Relaxed structures from a DFT study of the etch step (*O)3Sn(OH) + HF(g) + H2O(g) → (*O)3SnF + H2O(g) + H2O(g) (HF replacing OH, with H2O as the proton's relay; Sn in place of the reacting Si atom) on α-cristobalite SiO2(101) with 4.9 single silanols per nm²

They can include metastable forms, forms that only their symmetry keeps from distorting, and reference structures, such as a clean host or a free molecule. Many lattices were held, and may come from another functional. Learned potentials proposed many of the starting structures, and made any amorphous part.

A slab (1 F, 15 H, 63 O, 31 Si and 1 Sn atoms), relaxed in r2SCAN+rVV10 with the first 40 atoms held:
111
Lattice="12.8567 0 0 -2.0524 12.6918 0 0 0 25" pbc="T T F"
H 7.08 2.814 6
H 3.353 5.987 6
H -0.375 9.16 6
H 8.755 12.333 6
H 1.73 0.184 6.474
H 10.859 3.357 6.474
H 7.132 6.53 6.474
H 3.405 9.703 6.474
O 5.86 1.102 7.332
O 2.133 4.275 7.332
O 11.262 7.448 7.332
O 7.535 10.621 7.332
Si 6.589 2.542 7.355
Si 2.862 5.715 7.355
Si -0.866 8.888 7.355
Si 8.264 12.061 7.355
Si 2.254 0.294 7.843
O 9.266 0.518 7.774
Si 11.383 3.467 7.843
O 5.539 3.691 7.774
Si 7.656 6.64 7.843
O 1.812 6.864 7.774
Si 3.929 9.813 7.843
O 10.942 10.037 7.774
O 0 2.816 7.898
O 9.129 5.989 7.898
O 5.402 9.162 7.898
O 1.675 12.335 7.898
Si 5.232 0.017 8.345
O 2.383 1.84 8.29
Si 1.505 3.19 8.345
O 11.512 5.013 8.29
Si 10.634 6.363 8.345
O 7.785 8.186 8.29
Si 6.907 9.536 8.345
O 4.058 11.358 8.29
O 7.806 2.577 8.414
O 4.078 5.75 8.414
O 0.351 8.923 8.414
O 9.48 12.096 8.414
Si 9.106 1.718 8.856
O 10.409 2.672 8.866
Si 5.379 4.892 8.855
O 6.68 5.848 8.864
Si 1.65 8.065 8.851
O 2.955 9.02 8.869
Si 10.778 11.238 8.85
O -0.773 12.19 8.866
O 5.238 0.616 9.849
O 1.553 3.884 9.8
O 10.664 7.032 9.813
O 6.917 10.153 9.835
O 5.203 4.299 10.348
O 1.439 7.492 10.346
O 10.555 10.669 10.345
O 8.928 1.151 10.367
Si 4.442 0.452 11.244
O 0.172 2.198 11.207
Si 0.888 3.648 11.243
O 9.097 5.48 11.219
O 5.593 8.354 11.24
Si 9.969 6.842 11.25
Si 6.235 9.84 11.263
O 1.628 11.711 11.255
O 3.395 1.675 11.436
O -0.171 4.825 11.56
O 9.009 8.097 11.575
O 5.074 10.923 11.573
Si 9.514 1.48 11.852
Si 5.686 4.45 11.889
Si 1.928 7.691 11.876
Si 11.051 10.887 11.869
O 10.967 0.817 12.058
O 9.665 3.072 12.082
O 7.179 3.868 12.108
O 3.4 7.072 12.078
O -0.372 10.175 12.085
O -1.587 12.452 12.21
Si 12.514 1.154 12.338
Si 8.706 4.353 12.321
O 5.749 5.992 12.343
O 2.03 9.26 12.268
O 2.038 3.715 12.385
O 11.125 6.799 12.385
Si 4.95 7.393 12.389
O 7.377 10.001 12.407
Si 1.158 10.615 12.354
O 5.453 0.598 12.502
Si 3.297 2.734 12.671
Si -0.409 5.93 12.725
O 4.647 3.608 12.802
O 0.87 6.917 12.831
Si 8.727 9.17 12.757
O 9.967 10.205 12.859
Sn 5.011 12.31 12.912
O 8.53 0.854 12.968
O -0.119 1.819 13.807
O 8.931 4.966 13.813
O 5.062 8.1 13.84
O 1.385 11.332 13.803
O 2.906 1.95 14.048
H 0.797 1.786 14.129
H 9.841 4.931 14.142
O -0.767 5.189 14.131
H 3.356 1.112 14.218
H 5.941 8.249 14.21
O 8.402 8.419 14.16
H -0.358 4.333 14.304
H 8.786 7.55 14.317
H 1.626 10.771 14.545
F 4.805 11.595 14.66

A slab (1 F, 15 H, 63 O, 31 Si and 1 Sn atoms), relaxed in r2SCAN+rVV10 with the first 40 atoms held:
111
Lattice="12.8567 0 0 -2.0524 12.6918 0 0 0 25" pbc="T T F"
H 7.08 2.814 6
H 3.353 5.987 6
H -0.375 9.16 6
H 8.755 12.333 6
H 1.73 0.184 6.474
H 10.859 3.357 6.474
H 7.132 6.53 6.474
H 3.405 9.703 6.474
O 5.86 1.102 7.332
O 2.133 4.275 7.332
O 11.262 7.448 7.332
O 7.535 10.621 7.332
Si 6.589 2.542 7.355
Si 2.862 5.715 7.355
Si -0.866 8.888 7.355
Si 8.264 12.061 7.355
Si 2.254 0.295 7.843
O 9.267 0.518 7.774
Si 11.383 3.467 7.843
O 5.539 3.691 7.774
Si 7.656 6.64 7.843
O 1.812 6.864 7.774
Si 3.929 9.813 7.843
O 10.941 10.037 7.774
O 0 2.816 7.898
O 9.129 5.989 7.898
O 5.402 9.162 7.898
O 1.675 12.335 7.898
Si 5.232 0.017 8.345
O 2.383 1.84 8.29
Si 1.505 3.19 8.345
O 11.512 5.013 8.29
Si 10.634 6.363 8.345
O 7.785 8.186 8.29
Si 6.907 9.536 8.345
O 4.058 11.358 8.29
O 7.806 2.577 8.414
O 4.078 5.75 8.414
O 0.351 8.923 8.414
O 9.481 12.096 8.414
Si 10.777 11.238 8.85
Si 9.106 1.718 8.856
O 10.409 2.674 8.865
Si 5.379 4.892 8.854
O 6.68 5.848 8.863
Si 1.65 8.065 8.851
O 2.954 9.021 8.868
O -0.772 12.189 8.866
O 1.55 3.881 9.801
O 10.666 7.032 9.812
O 6.916 10.153 9.835
O 5.238 0.611 9.852
O 5.203 4.298 10.347
O 1.441 7.492 10.347
O 10.547 10.669 10.343
O 8.93 1.154 10.368
Si 4.445 0.445 11.249
O 0.18 2.186 11.207
Si 0.889 3.639 11.245
O 9.101 5.471 11.209
Si 9.969 6.835 11.247
O 5.59 8.351 11.234
Si 6.234 9.836 11.262
O 1.628 11.705 11.26
O 3.399 1.668 11.44
O -0.175 4.811 11.566
O 9.004 8.085 11.574
O 5.075 10.919 11.575
Si 9.514 1.479 11.854
Si 5.687 4.448 11.887
Si 1.926 7.688 11.879
Si 11.043 10.879 11.868
O 10.967 0.817 12.06
O 9.666 3.07 12.093
O 7.181 3.866 12.104
O 3.4 7.073 12.084
O -0.381 10.161 12.074
O -1.592 12.441 12.218
Si 12.516 1.147 12.34
Si 8.706 4.353 12.318
O 5.75 5.991 12.341
O 2.02 9.256 12.277
O 2.041 3.709 12.384
O 11.124 6.791 12.382
Si 4.952 7.392 12.388
O 7.376 9.992 12.407
Si 1.146 10.609 12.352
O 5.452 0.586 12.51
Si 3.301 2.73 12.672
Si -0.411 5.921 12.725
O 4.651 3.605 12.801
O 0.869 6.907 12.829
Si 8.723 9.158 12.757
O 9.963 10.193 12.859
Sn 5.013 12.301 12.92
O 8.528 0.85 12.966
O -0.114 1.816 13.807
O 8.928 4.985 13.803
O 5.076 8.1 13.837
O 1.353 11.341 13.797
H 0.803 1.785 14.128
O 2.911 1.949 14.051
H 9.837 4.943 14.138
O -0.77 5.186 14.134
H 3.363 1.112 14.22
H 5.958 8.243 14.203
O 8.404 8.399 14.158
H -0.37 4.323 14.302
H 8.755 7.511 14.288
H 1.42 10.783 14.577
F 4.834 11.594 14.672
